Relaxed structures: Fd-3m Si(100) on Pbca ZnAs(010)

6 cells of Si(100) on 2 of ZnAs(010), with [011] along [001]; the film is strained by −1.7% and −1.9% in the plane and +1.7% along its normal. The learned potential PET-MAD placed the film on the substrate, for up to three pairs of terminations. DFT then relaxed up to 6 Å on each side of the interface, with the rest of the substrate held and the rest of the film rigid, and the same atoms of each slab alone.

The interface (As56H12Si102Zn56), relaxed in r2SCAN+rVV10:
226
Lattice="0 7.5307 0 -11.3219 0 0 0 0 64" pbc="T T F"
As -9.291 0.744 7.76
As -3.63 0.744 7.76
As -6.458 3.019 7.76
As -0.797 3.019 7.76
Zn -8.083 4.708 8.448
Zn -2.422 4.708 8.448
Zn -10.914 6.588 8.442
Zn -5.253 6.588 8.442
As -10.535 4.324 9.103
As -4.874 4.324 9.103
As -7.705 6.973 9.102
As -2.044 6.973 9.102
Zn -5.723 1.324 9.395
Zn -0.062 1.324 9.395
Zn -8.55 2.435 9.395
Zn -2.889 2.435 9.395
Zn -5.845 4.753 11.328
Zn -0.184 4.753 11.328
Zn -8.674 6.544 11.329
Zn -3.013 6.544 11.329
As -10.53 0.77 11.636
As -4.869 0.77 11.636
As -7.699 2.996 11.637
As -2.038 2.996 11.637
As -9.269 4.53 12.679
As -3.608 4.53 12.679
As -6.438 6.766 12.679
As -0.777 6.766 12.679
Zn -8.271 1.005 12.982
Zn -2.61 1.005 12.982
Zn -11.102 2.761 12.982
Zn -5.441 2.761 12.982
Zn -8.271 4.77 14.917
Zn -2.61 4.77 14.917
Zn -11.102 6.526 14.917
Zn -5.441 6.526 14.917
As -9.269 0.765 15.219
As -3.608 0.765 15.219
As -6.438 3.001 15.219
As -0.777 3.001 15.219
As -10.545 4.53 16.287
As -4.884 4.53 16.287
As -7.714 6.766 16.287
As -2.053 6.766 16.287
Zn -5.881 1.005 16.589
Zn -0.22 1.005 16.589
Zn -8.712 2.761 16.589
Zn -3.051 2.761 16.589
Zn -5.881 4.77 18.524
Zn -0.22 4.77 18.524
Zn -8.712 6.526 18.524
Zn -3.051 6.526 18.524
As -10.545 0.765 18.826
As -4.884 0.765 18.826
As -7.714 3.001 18.826
As -2.053 3.001 18.826
As -9.269 4.53 19.894
As -3.608 4.53 19.894
As -6.438 6.766 19.894
As -0.777 6.766 19.894
Zn -8.271 1.005 20.196
Zn -2.61 1.005 20.196
Zn -11.102 2.761 20.196
Zn -5.441 2.761 20.196
Zn -8.271 4.77 22.131
Zn -2.61 4.77 22.131
Zn -11.102 6.526 22.131
Zn -5.441 6.526 22.131
As -9.269 0.765 22.434
As -3.608 0.765 22.434
As -6.438 3.001 22.434
As -0.777 3.001 22.434
As -10.545 4.53 23.502
As -4.884 4.53 23.502
As -7.714 6.766 23.502
As -2.053 6.766 23.502
Zn -5.881 1.005 23.804
Zn -0.22 1.005 23.804
Zn -8.712 2.761 23.804
Zn -3.051 2.761 23.804
Zn -5.881 4.77 25.739
Zn -0.22 4.77 25.739
Zn -8.712 6.526 25.739
Zn -3.051 6.526 25.739
As -10.545 0.765 26.041
As -4.884 0.765 26.041
As -7.714 3.001 26.041
As -2.053 3.001 26.041
As -9.296 4.521 27.075
As -3.588 4.549 27.078
As -6.447 6.775 27.106
As -0.785 6.778 27.106
Zn -5.372 2.785 27.291
Zn -2.603 0.992 27.388
Zn -11.154 2.77 27.43
Zn -8.295 0.976 27.486
Zn -8.215 4.707 29.247
Zn -5.347 6.492 29.312
As -6.371 3.081 29.444
Zn -2.776 4.736 29.395
Zn -11.18 6.636 29.36
As -3.665 0.722 29.539
As -0.848 3.096 29.671
As -9.244 0.591 29.828
As -10.514 4.63 30.624
As -2.134 6.797 30.719
As -4.912 4.501 30.77
As -7.459 6.553 30.79
Zn -3.222 2.647 30.999
Zn -8.807 2.707 31.008
Zn -6.5 1.295 31.07
Zn -0.285 1.187 31.179
Si -7.122 5.221 32.924
Si -3.182 6.761 32.949
Si -7.191 2.726 32.992
Si -10.902 4.785 33.018
Si -3.268 1.626 33.118
Si -10.94 2.381 33.17
Si -5.173 5.913 34.087
Si -9.027 5.636 34.234
Si -1.41 5.81 34.201
Si -5.231 2.135 34.27
Si -8.98 2.083 34.381
Si -1.464 2.029 34.518
Si -8.986 0.078 35.578
Si -5.287 0.198 35.612
Si -5.153 4.048 35.6
Si -1.341 0.087 35.739
Si -1.525 3.994 35.719
Si -8.991 3.909 35.804
Si -7.133 0.144 37.034
Si -3.338 0.154 37.002
Si -7.04 3.958 37.049
Si -10.799 0.158 37.077
Si -10.925 3.952 37.076
Si -3.367 3.958 37.093
Si -10.874 2.055 38.44
Si -7.1 2.055 38.44
Si -3.326 2.055 38.44
Si -10.874 5.821 38.44
Si -7.1 5.821 38.44
Si -3.326 5.821 38.44
Si -8.987 2.055 39.818
Si -5.213 2.055 39.818
Si -1.439 2.055 39.818
Si -8.987 5.821 39.818
Si -5.213 5.821 39.818
Si -1.439 5.821 39.818
Si -8.987 0.173 41.2
Si -5.213 0.173 41.2
Si -1.439 0.173 41.2
Si -8.987 3.938 41.2
Si -5.213 3.938 41.2
Si -1.439 3.938 41.2
Si -10.874 0.173 42.578
Si -7.1 0.173 42.578
Si -3.326 0.173 42.578
Si -10.874 3.938 42.578
Si -7.1 3.938 42.578
Si -3.326 3.938 42.578
Si -10.874 2.055 43.961
Si -7.1 2.055 43.961
Si -3.326 2.055 43.961
Si -10.874 5.821 43.961
Si -7.1 5.821 43.961
Si -3.326 5.821 43.961
Si -8.987 2.055 45.339
Si -5.213 2.055 45.339
Si -1.439 2.055 45.339
Si -8.987 5.821 45.339
Si -5.213 5.821 45.339
Si -1.439 5.821 45.339
Si -8.987 0.173 46.721
Si -5.213 0.173 46.721
Si -1.439 0.173 46.721
Si -8.987 3.938 46.721
Si -5.213 3.938 46.721
Si -1.439 3.938 46.721
Si -10.874 0.173 48.099
Si -7.1 0.173 48.099
Si -3.326 0.173 48.099
Si -10.874 3.938 48.099
Si -7.1 3.938 48.099
Si -3.326 3.938 48.099
Si -10.874 2.055 49.481
Si -7.1 2.055 49.481
Si -3.326 2.055 49.481
Si -10.874 5.821 49.481
Si -7.1 5.821 49.481
Si -3.326 5.821 49.481
Si -8.988 2.055 50.854
Si -5.214 2.055 50.854
Si -1.44 2.055 50.854
Si -8.988 5.82 50.854
Si -5.214 5.82 50.854
Si -1.44 5.82 50.854
Si -8.958 0.172 52.234
Si -5.184 0.172 52.234
Si -1.411 0.172 52.234
Si -8.958 3.938 52.234
Si -5.184 3.938 52.234
Si -1.411 3.938 52.234
Si -10.842 0.175 53.606
Si -7.068 0.175 53.606
Si -3.294 0.175 53.606
Si -10.842 3.941 53.606
Si -7.068 3.941 53.606
Si -3.294 3.941 53.606
Si -11.173 2.06 54.919
Si -7.399 2.06 54.919
Si -3.625 2.06 54.919
Si -11.173 5.825 54.919
Si -7.399 5.825 54.919
Si -3.625 5.825 54.919
H -8.871 2.06 55.116
H -5.098 2.06 55.116
H -1.324 2.06 55.116
H -8.871 5.825 55.116
H -5.098 5.825 55.116
H -1.324 5.825 55.116
H -10.649 2.057 56.307
H -6.875 2.057 56.307
H -3.101 2.057 56.307
H -10.649 5.822 56.307
H -6.875 5.822 56.307
H -3.101 5.822 56.307

The strained slab of Fd-3m Si(100) alone (H12Si102), relaxed in r2SCAN+rVV10:
114
Lattice="0 7.5307 0 -11.3219 0 0 0 0 38.4" pbc="T T F"
Si -10.824 2.499 7.417
Si -7.123 2.497 7.415
Si -3.312 5.216 7.397
Si -3.312 2.995 8.163
Si -10.893 4.697 8.171
Si -7.053 4.697 8.167
Si -8.973 2.137 8.885
Si -5.315 2.094 8.907
Si -1.311 2.093 8.907
Si -5.09 5.697 8.895
Si -1.535 5.697 8.895
Si -8.972 5.719 8.976
Si -5.203 0.13 10.224
Si -1.423 0.129 10.224
Si -8.973 0.185 10.235
Si -5.202 3.898 10.437
Si -1.425 3.897 10.436
Si -8.974 3.847 10.462
Si -10.861 0.135 11.662
Si -7.087 0.135 11.663
Si -3.313 0.145 11.656
Si -10.865 3.904 11.794
Si -7.084 3.905 11.794
Si -3.313 3.915 11.785
Si -10.861 2.023 13.112
Si -7.087 2.023 13.112
Si -3.313 2.023 13.112
Si -10.861 5.788 13.112
Si -7.087 5.788 13.112
Si -3.313 5.788 13.112
Si -8.974 2.023 14.49
Si -5.2 2.023 14.49
Si -1.426 2.023 14.49
Si -8.974 5.789 14.49
Si -5.2 5.789 14.49
Si -1.426 5.789 14.49
Si -8.974 0.141 15.873
Si -5.2 0.141 15.873
Si -1.426 0.141 15.873
Si -8.974 3.906 15.873
Si -5.2 3.906 15.873
Si -1.426 3.906 15.873
Si -10.861 0.141 17.25
Si -7.087 0.141 17.25
Si -3.313 0.141 17.25
Si -10.861 3.906 17.25
Si -7.087 3.906 17.25
Si -3.313 3.906 17.25
Si -10.861 2.023 18.633
Si -7.087 2.023 18.633
Si -3.313 2.023 18.633
Si -10.861 5.788 18.633
Si -7.087 5.788 18.633
Si -3.313 5.788 18.633
Si -8.974 2.023 20.011
Si -5.2 2.023 20.011
Si -1.426 2.023 20.011
Si -8.974 5.789 20.011
Si -5.2 5.789 20.011
Si -1.426 5.789 20.011
Si -8.974 0.141 21.393
Si -5.2 0.141 21.393
Si -1.426 0.141 21.393
Si -8.974 3.906 21.393
Si -5.2 3.906 21.393
Si -1.426 3.906 21.393
Si -10.861 0.141 22.771
Si -7.087 0.141 22.771
Si -3.313 0.141 22.771
Si -10.861 3.906 22.771
Si -7.087 3.906 22.771
Si -3.313 3.906 22.771
Si -10.861 2.023 24.154
Si -7.087 2.023 24.154
Si -3.313 2.023 24.154
Si -10.861 5.788 24.154
Si -7.087 5.788 24.154
Si -3.313 5.788 24.154
Si -8.975 2.022 25.526
Si -5.201 2.022 25.526
Si -1.427 2.022 25.526
Si -8.975 5.788 25.526
Si -5.201 5.788 25.526
Si -1.427 5.788 25.526
Si -8.945 0.14 26.906
Si -5.171 0.14 26.906
Si -1.397 0.14 26.906
Si -8.945 3.906 26.906
Si -5.171 3.906 26.906
Si -1.397 3.906 26.906
Si -10.829 0.143 28.278
Si -7.055 0.143 28.278
Si -3.281 0.143 28.278
Si -10.829 3.909 28.278
Si -7.055 3.909 28.278
Si -3.281 3.909 28.278
Si -11.16 2.027 29.592
Si -7.386 2.027 29.592
Si -3.612 2.027 29.592
Si -11.16 5.793 29.592
Si -7.386 5.793 29.592
Si -3.612 5.793 29.592
H -8.858 2.028 29.789
H -5.084 2.028 29.789
H -1.31 2.028 29.789
H -8.858 5.793 29.789
H -5.084 5.793 29.789
H -1.31 5.793 29.789
H -10.635 2.025 30.979
H -6.861 2.025 30.979
H -3.087 2.025 30.979
H -10.635 5.79 30.979
H -6.861 5.79 30.979
H -3.087 5.79 30.979
